Relaxed crystal structures

NaAlGe (R-3m), relaxed in r2SCAN:
{"group": "R-3m", "cell": {"a": 4.29, "c": 24.714}, "sites": [["Na", "6c", 0, 0, 0.1267], ["Al", "6c", 0, 0, 0.3713], ["Ge", "6c", 0, 0, 0.2648]]}

Sr2Al2Ge2Te (R-3m), relaxed in r2SCAN:
{"group": "R-3m", "cell": {"a": 4.336, "c": 34.638}, "sites": [["Sr", "6c", 0, 0, 0.1068], ["Al", "6c", 0, 0, 0.3603], ["Ge", "6c", 0, 0, 0.2849], ["Te", "3b", 0, 0, 0.5]]}

Ca2Al2Ge2Te (R-3m), relaxed in r2SCAN:
{"group": "R-3m", "cell": {"a": 4.24, "c": 32.906}, "sites": [["Ca", "6c", 0, 0, 0.1081], ["Al", "6c", 0, 0, 0.3612], ["Ge", "6c", 0, 0, 0.2818], ["Te", "3b", 0, 0, 0.5]]}

Ca2Al2Ge2Te (P63/mmc), relaxed in r2SCAN:
{"group": "P6_3/mmc", "cell": {"a": 4.234, "c": 22.069}, "sites": [["Ca", "4e", 0, 0, 0.1611], ["Al", "4f", "1/3", "2/3", 0.9584], ["Ge", "4f", "1/3", "2/3", 0.0768], ["Te", "2d", "1/3", "2/3", 0.75]]}

SrAl2Ge2 (P63/mmc), relaxed in r2SCAN:
{"group": "P6_3/mmc", "cell": {"a": 4.216, "c": 15.049}, "sites": [["Sr", "2b", 0, 0, 0.25], ["Al", "4f", "1/3", "2/3", 0.9384], ["Ge", "4f", "1/3", "2/3", 0.1123]]}

Ca2Al2Ge2Te (R-3m), relaxed in r2SCAN:
{"group": "R-3m", "cell": {"a": 4.216, "c": 33.706}, "sites": [["Ca", "6c", 0, 0, 0.1072], ["Al", "6c", 0, 0, 0.3059], ["Ge", "6c", 0, 0, 0.3835], ["Te", "3b", 0, 0, 0.5]]}

Ca2Al2Ge2Te (P3m1), relaxed in r2SCAN:
{"group": "P3m1", "cell": {"a": 4.221, "c": 11.16}, "sites": [["Ca", "1a", 0, 0, 0.3233], ["Ca", "1a", 0, 0, 0.6807], ["Al", "1b", "1/3", "2/3", 0.9173], ["Al", "1c", "2/3", "1/3", 0.0822], ["Ge", "1b", "1/3", "2/3", 0.1513], ["Ge", "1c", "2/3", "1/3", 0.8475], ["Te", "1b", "1/3", "2/3", 0.5039]]}

Ca2Al2Ge2Te (P3m1), relaxed in r2SCANh:
{"group": "P3m1", "cell": {"a": 4.217, "c": 11.16}, "sites": [["Ca", "1a", 0, 0, 0.3233], ["Ca", "1a", 0, 0, 0.6807], ["Al", "1b", "1/3", "2/3", 0.9173], ["Al", "1c", "2/3", "1/3", 0.0823], ["Ge", "1b", "1/3", "2/3", 0.1511], ["Ge", "1c", "2/3", "1/3", 0.8477], ["Te", "1b", "1/3", "2/3", 0.504]]}

Ca2Al2Ge2Te (P63mc), relaxed in r2SCAN:
{"group": "P6_3mc", "cell": {"a": 4.228, "c": 22.193}, "sites": [["Ca", "2b", "1/3", "2/3", 0.1626], ["Ca", "2b", "1/3", "2/3", 0.8395], ["Al", "2a", 0, 0, 0.9584], ["Al", "2b", "1/3", "2/3", 0.5414], ["Ge", "2a", 0, 0, 0.0759], ["Ge", "2b", "1/3", "2/3", 0.4235], ["Te", "2a", 0, 0, 0.2521]]}
